Relaxed structures: Ba3Ni on amorphous Al2O3

The learned potential PET-MAD made the oxide and the electrode by melting and quenching. DFT then relaxed the atoms toward forces of 0.1 eV/Å.

A periodic stack of oxide and electrode (Al58Ba18Ni6O87), relaxed in r2SCAN:
169
Lattice="10.5 0 0 0 10.5 0 0 0 26.8017" pbc="T T T"
Al 3.175 6.267 0.111
O 6.545 3.638 0.314
Al 0.727 0.916 0.507
Al 6.138 1.954 0.521
O 3.875 4.5 0.457
O 9.34 4.966 0.491
O 6.609 6.102 0.451
O 4.378 1.636 0.551
O 2.048 10.195 0.724
Al 3.872 10.398 0.729
Al 3.21 2.94 0.855
O 1.477 6.289 0.977
Al 6.064 7.763 1.016
Al 1.401 8.214 0.952
Al 7.649 4.828 1.113
O 4.364 7.121 1.317
O 10.086 8.424 1.261
O 5.265 9.668 1.583
Al 0.057 5.539 1.655
O 0.156 1.528 2.112
O 6.554 1.552 2.209
O 6.998 7.845 2.533
O 8.35 10.033 2.452
O 2.863 2.812 2.594
O 2.266 8.29 2.552
O 9.405 6.462 2.684
Al 6.574 10.256 2.652
O 0.687 4.34 2.803
O 7.758 4.312 2.819
Al 8.858 8.248 2.782
Al 3.673 7.2 2.96
Al 1.143 2.631 3.145
Al 9.487 0.674 3.223
Al 6.95 2.815 3.399
O 3.136 5.594 3.389
Al 3.681 3.953 3.769
Al 1.304 8.72 3.944
Al 8.605 5.554 4
O 10.465 9.883 3.997
O 8.413 1.926 4.093
O 5.317 3.235 4.238
Al 1.317 5.337 4.269
Al 6.571 7.787 4.313
O 6.368 9.761 4.332
O 4.634 7.822 4.375
O 8.46 8.002 4.56
O 1.002 1.774 4.673
O 1.241 7.1 4.698
O 7.025 5.968 4.823
O 10.071 5.097 4.93
O 2.358 4 5.032
O 2.236 9.568 5.127
Al 3.703 8.743 5.712
Al 0.568 0.07 5.784
Al 8.426 2.102 5.912
Al 6.339 10.301 6.008
Al 1.835 2.546 6.096
Al 5.338 2.874 6.074
O 6.649 1.59 6.156
Al 8.775 8.107 6.338
O 9.566 0.92 6.424
O 8.452 3.805 6.523
Al 7.232 5.23 6.502
Al 1.232 7.515 6.509
O 10.465 8.786 6.524
O 4.63 10.047 6.509
O 3.715 2.33 6.568
Al 10.064 4.877 6.719
O 5.724 4.391 6.835
O 7.357 9.096 6.799
O 2.962 7.652 6.865
O 1.728 0.868 6.993
O 8.555 6.381 6.977
O 0.703 3.471 7.13
O 0.763 6.057 7.284
Al 3.485 0.742 7.612
Ba 3.161 5.167 7.872
Ba 10.427 1.692 8.836
Ba 6.041 8.6 9.058
Ba 5.246 1.73 10.7
Ba 2.332 9.089 11.065
Ba 9.116 6.723 11.734
Ni 5.877 9.133 11.993
Ba 4.987 5.832 12.056
Ba 8.483 0.033 12.622
Ni 4.406 0.093 13.228
Ni 4.101 8.324 13.278
Ba 1.837 1.855 13.466
Ni 0.324 9.087 13.567
Ni 2.437 9.591 14.252
Ni 9.427 7.498 14.56
Ba 9.013 4.098 14.672
Ba 1.86 6.663 14.768
Ba 6.448 8.163 14.833
Ba 5.538 2.312 14.861
Ba 10.247 9.878 16.438
Ba 3.668 9.943 17.092
Ba 2.027 3.726 17.811
Ba 8.525 6.554 17.765
Ba 7.76 1.865 18.718
O 1.764 0.037 19.438
O 4.036 8.709 19.401
O 0.473 2.651 19.65
Al 1.064 6.81 19.677
O 6.927 7.267 19.801
O 9.592 10.309 19.88
Al 0.429 0.951 20.118
O 1.839 5.213 20.232
Al 5.261 7.731 20.189
Al 2.685 9.369 20.328
O 9.785 7.226 20.445
O 6.392 3.066 20.487
O 4.745 5.93 20.468
Al 6.049 4.735 20.94
Al 0.993 3.715 20.969
O 2.018 7.809 20.983
Al 9.696 8.972 21.012
Al 8.084 6.89 21.065
Al 3.385 4.977 21.247
O 2.67 3.29 21.492
O 5.481 8.985 21.537
O 7.469 0.712 21.726
O 0.088 1.364 21.921
O 2.816 10.289 21.904
Al 6.332 2.131 21.982
O 7.338 5.539 21.978
O 8.225 8.448 21.958
O 0.022 4.44 22.165
O 4.923 4.115 22.299
Al 6.98 9.593 22.328
O 0.197 9.361 22.406
O 4.838 1.329 22.598
Al 8.896 1.484 22.626
Al 2.387 7.401 22.684
Al 4.429 9.909 22.713
O 3.207 5.869 22.785
Al 1.312 0.284 22.919
Al 3.535 2.536 22.852
O 7.714 2.886 22.953
Al 7.557 4.587 23.525
O 0.847 7.019 23.531
Al 0.163 5.369 23.574
O 3.519 8.501 23.56
O 2.082 1.721 23.702
O 6.039 9.762 23.818
Al 4.407 5.059 23.92
O 8.931 0.482 24.02
Al 0.088 8.608 24.03
O 9.016 5.169 24.342
O 3.52 3.554 24.376
O 1.408 9.768 24.505
O 6.133 4.763 24.571
Al 1.943 2.973 24.963
O 0.841 4.377 24.957
Al 2.91 9.037 25.133
O 9.495 8.197 25.239
O 4.24 6.055 25.45
Al 8.654 1.129 25.584
Al 6.133 9.859 25.558
Al 9.709 4.268 25.72
O 9.242 2.675 25.857
O 4.34 9.829 25.882
O 6.899 0.918 26.091
Al 5.509 4.994 26.305
O 2.413 7.87 26.306
O 7.13 8.778 26.63
O 9.707 0.162 26.661
O 1.78 2.344 26.664
Al 9.031 8.96 26.68

A periodic stack of oxide and electrode (Al58Ba18Ni6O87), relaxed in r2SCAN:
169
Lattice="10.5 0 0 0 10.5 0 0 0 27.1258" pbc="T T T"
O 4.571 5.093 0.088
O 6.268 10.105 0.158
O 7.438 4.04 0.294
O 8.191 8.017 0.421
O 1.03 1.471 0.529
Al 5.761 3.864 0.513
Al 1.271 3.221 0.658
O 5.147 7.601 0.732
Al 6.142 1.058 1.015
Al 3.048 5.091 1.012
O 1.046 9.433 1.092
Al 8.518 3.256 1.377
O 7.869 1.531 1.48
O 10.277 3.764 1.452
O 2.797 3.462 1.718
Al 0.914 7.733 1.734
O 2.222 6.429 1.814
Al 1.194 0.425 2.03
Al 8.297 7.513 2.11
O 5.507 3.805 2.323
O 9.858 6.753 2.308
Al 5.2 7.309 2.442
O 5.114 1.173 2.51
Al 8.564 0.316 2.621
O 6.849 6.57 2.552
Al 4.056 2.676 2.781
Al 10.04 5.024 2.768
O 2.646 0.758 2.926
O 8.382 4.285 2.911
O 10.267 0.645 3.037
O 8.243 9.038 3.034
Al 6.716 4.863 3.173
O 5.042 8.843 3.299
Al 4.12 10.413 3.306
O 4.255 6.16 3.396
Al 2.396 6.401 3.646
O 1.491 8.024 3.611
O 0.902 5.191 3.864
O 8.111 1.051 4.149
O 3.641 3.003 4.507
Al 8.347 8.691 4.848
Al 9.793 0.855 4.895
O 6.383 5.032 4.864
Al 5.331 8.877 5.114
O 4.275 10.31 5.091
Al 0.911 8.564 5.25
O 9.882 9.528 5.2
Al 4.601 5.785 5.295
O 2.755 6.043 5.347
O 0.484 2.041 5.415
O 8.147 7.111 5.408
Al 2.1 2.733 5.496
Al 0.798 5.532 5.646
O 6.918 9.574 5.551
Al 7.257 0.853 5.665
O 9.508 4.692 5.887
Al 7.856 5.472 5.938
O 5.063 7.394 5.931
Al 4.643 2.837 6.119
O 6.087 1.94 6.248
O 0.576 7.162 6.233
O 1.836 9.671 6.285
O 8.776 1.057 6.537
O 1.432 4.069 6.502
Al 3.343 0.032 6.598
O 3.169 1.845 6.667
O 4.545 4.514 6.664
Al 10.239 3.283 6.82
O 7.128 5.293 7.519
Ba 2.857 7.404 7.847
O 4.178 9.716 7.867
Ba 6.75 7.845 8.162
Ba 10.459 10.434 8.171
Al 5.547 4.848 8.291
Ba 7.57 2.322 8.694
Ba 2.565 3.716 9.047
Ni 4.598 6.3 9.938
Ba 4.098 10.36 10.292
Ni 2.759 5.845 11.479
Ni 4.032 7.699 11.744
Ba 5.286 4.228 11.833
Ba 10.385 3.865 11.891
Ba 6.7 8.262 12.45
Ba 0.854 7.94 12.621
Ni 1.967 4.784 13.396
Ba 2.78 1.798 14.403
Ni 0.471 3.61 14.862
Ba 3.804 6.44 14.857
Ba 8.901 1.256 15.007
Ni 0.92 5.866 15.237
Ba 8.574 5.514 15.418
Ba 0.863 8.119 17.525
Ba 0.754 4.01 18.058
Ba 5.083 3.906 18.455
Ba 7.197 7.739 18.947
Al 8.17 4.041 19.625
O 9.62 3.098 19.898
O 2.958 5.069 19.97
O 4.785 7.696 19.977
O 2.006 7.798 19.962
O 6.315 10.133 19.985
O 6.811 2.7 20.15
Al 3.368 6.739 20.37
O 1.615 2.444 20.573
Al 9.743 6.54 20.643
O 3.383 10.205 20.607
Al 7.12 1.015 20.683
Al 4.955 9.303 20.689
O 0.632 10.493 20.752
Al 10.358 1.915 20.948
O 8.251 5.47 20.943
O 9.127 8.247 20.857
Al 1.884 9.257 20.852
O 8.808 0.781 21.027
O 4.015 2.563 20.958
Al 2.677 3.807 21.126
Al 2.826 1.26 21.204
O 5.59 4.76 21.269
Al 9.611 9.778 21.47
Al 5.604 3.023 21.611
O 6.25 1.325 22.215
Al 7.008 5.209 22.169
O 3.304 6.755 22.222
O 0.102 6.348 22.29
O 5.211 8.916 22.39
O 1.645 8.81 22.558
O 10.491 2.441 22.697
Al 1.656 7.072 22.836
O 2.308 0.945 22.871
O 7.599 3.659 22.948
O 2.453 3.888 22.899
O 6.536 6.67 23.117
O 9.885 9.998 23.231
Al 4.711 7.235 23.269
O 5.207 3.292 23.455
Al 9.125 3.049 23.652
Al 1.155 10.2 23.673
Al 6.521 2.127 23.799
Al 1.617 2.381 23.783
Al 5.579 9.847 23.856
Al 10.106 5.932 23.99
Al 3.82 4.13 24.081
O 7.313 9.364 24.242
O 8.185 1.636 24.388
Al 7.405 7.555 24.365
O 9.825 4.35 24.532
O 4.322 5.816 24.528
O 1.265 6.431 24.46
Al 8.78 10.459 24.547
O 4.437 8.626 24.618
O 5.388 0.912 24.654
O 9.078 7.214 24.821
O 0.812 1.17 24.875
O 3.091 2.78 25.075
O 1.513 9.261 25.177
O 6.359 7.276 25.748
Al 4.139 1.506 25.814
Al 3.14 8.991 25.776
O 9.631 9.89 26.025
Al 1.578 6.369 26.17
Al 4.733 6.577 26.193
Al 0.967 0.132 26.361
O 3.201 0.14 26.406
O 3.067 7.301 26.393
Al 9.545 8.14 26.364
O 1.795 4.738 26.882
O 5.222 2.243 27.102
O 0.361 7.239 27.069
Al 6.504 8.443 27.108

A periodic stack of oxide and electrode (Al58Ba18Ni6O87), relaxed in r2SCAN:
169
Lattice="10.5 0 0 0 10.5 0 0 0 27.3701" pbc="T T T"
O 8.315 9.743 0.113
Al 4.083 1.362 0.164
O 4.977 2.898 0.298
O 5.978 7.656 0.296
O 5.385 0.044 0.524
Al 2.302 5.563 0.486
Al 9.559 5.436 0.57
Al 4.722 8.907 0.582
Al 6.64 3.288 0.821
O 8.925 3.736 0.843
Al 10.007 9.751 0.888
Al 7.072 0.116 1.021
O 7.514 1.786 1.107
O 8.538 6.676 1.065
O 10.255 0.98 1.186
O 0.664 5.223 1.187
O 2.533 7.174 1.229
O 1.462 9.525 1.3
Al 6.884 6.569 1.438
Al 1.643 0.915 1.528
O 6.109 4.927 1.555
O 3.396 1.433 2.002
Al 9.219 2.256 1.983
O 2.856 4.564 2.011
O 4.301 8.936 2.331
Al 4.539 4.79 2.442
O 9.766 8.973 2.507
O 7.037 9.82 2.647
Al 1.21 4.395 2.715
O 0.372 2.842 2.807
Al 3.23 7.577 2.779
O 6.991 7.227 3.07
Al 0.942 9.243 3.058
O 1.38 0.407 3.31
O 4.414 6.365 3.302
Al 8.213 8.564 3.288
O 8.399 2.042 3.521
Al 5.418 9.796 3.475
Al 3.941 2.076 3.556
O 4.907 3.62 3.704
O 1.93 8.03 3.892
O 5.353 1.005 4.017
Al 0.961 1.841 4.206
Al 5.745 7.042 4.3
O 1.074 4.994 4.356
Al 7.071 1.634 4.534
O 2.517 2.672 4.512
O 5.371 8.658 4.808
O 8.589 8.431 4.926
Al 5.439 4.111 5.384
O 0.214 1.022 5.54
O 6.144 5.806 5.486
O 6.791 3.028 5.647
Al 2.47 4.329 5.646
Al 1.887 7.603 5.732
O 7.591 0.508 5.771
Al 0.054 5.275 5.819
O 8.847 4.928 6.029
O 2.76 6.135 6.061
O 0.202 7.04 6.147
Al 9.167 0.798 6.391
O 4.05 3.909 6.357
Al 9.36 8.198 6.431
O 2.079 9.178 6.431
O 0.995 4.007 6.703
Al 7.499 5.956 6.686
Al 1.047 10.478 6.836
Al 8.008 3.517 6.876
O 9.85 9.783 7.114
Ba 6.111 9.435 7.209
O 9.183 2.317 7.336
O 8.079 7.426 7.389
O 7.086 4.682 7.837
O 1.333 1.291 7.945
Al 0.43 2.892 8.153
Ba 3.963 5.423 8.465
Ba 3.011 1.102 9.793
Ba 8.339 5.998 10.007
Ba 8.084 1.996 11.726
Ba 5.688 8.567 11.9
Ba 1.191 4.222 11.989
Ba 0.388 8.592 12.392
Ni 9.26 5.743 12.798
Ni 8.136 7.566 13.454
Ba 4.321 1.763 13.918
Ni 9.111 3.728 13.86
Ba 6.32 5.226 14.175
Ni 7.464 2.507 14.951
Ba 7.667 9.906 15.363
Ba 0.21 1.971 15.572
Ba 10.219 5.944 15.734
Ba 3.603 8.875 16.07
Ni 5.79 1.66 16.347
Ni 3.575 1.08 16.713
Ba 3.673 3.731 17.636
Ba 7.169 6.431 18.461
O 9.556 5.644 18.736
Al 0.299 4.179 18.996
Ba 1.118 0.333 19.054
Ba 6.71 1.277 19.291
Al 10.241 6.737 19.932
O 0.156 2.66 19.985
O 0.744 8.179 19.989
O 0.935 5.399 20.329
O 4.289 3.483 20.352
O 9.094 0.383 20.763
O 2.81 0.845 20.923
O 8.823 7.567 20.855
O 6.696 5.708 21.001
Al 9.552 2.069 21.207
O 8.27 3.234 21.196
Al 5.148 4.729 21.27
Al 3.24 2.461 21.368
Al 9.137 9.297 21.508
Al 4.136 10.237 21.486
Al 2.098 5.31 21.631
Al 1.472 8.281 21.558
O 3.176 8.64 21.558
O 3.843 5.856 21.687
Al 7.4 7.19 22.039
Al 7.603 4.517 22.081
O 2.172 3.662 22.24
O 0.246 9.279 22.391
O 1.562 6.766 22.528
O 6.043 3.893 22.626
Al 4.01 7.428 22.59
O 5.759 7.656 22.622
O 7.804 8.976 22.662
O 4.053 2.204 22.904
O 9.91 1.957 22.991
O 8.16 5.891 23.134
Al 6.158 9.313 23.341
O 4.515 10.013 23.281
Al 5.625 2.468 23.66
O 7.004 1.392 23.916
Al 3.114 3.457 23.911
O 0.058 4.926 24.035
Al 0.166 3.155 24.121
Al 8.712 1.246 24.206
Al 0.339 9.277 24.154
O 2.77 5.185 24.307
Al 1.291 6.252 24.3
O 3.509 7.701 24.304
O 10.455 7.519 24.469
Al 9.168 6.201 24.621
O 1.742 2.533 24.681
O 1.797 10.004 24.812
O 9.357 10.13 24.778
O 4.657 3.351 24.9
Al 3.946 9.485 24.976
O 5.816 8.958 25.119
O 9.377 2.538 25.308
Al 2.244 1.059 25.548
O 5.415 6.01 25.494
Al 3.604 6.284 25.466
O 8.053 7.469 25.483
O 3.97 0.708 25.726
Al 6.328 7.446 25.858
Al 8.943 8.884 26.045
O 9.318 5.246 26.179
O 1.846 6.667 26.204
Al 5.148 4.259 26.291
Al 8.626 3.642 26.401
O 6.919 3.865 26.498
O 3.468 8.79 26.726
O 3.68 5.108 26.898
O 0.031 8.707 26.876
O 2.188 1.402 27.274
Al 1.801 8.255 27.257
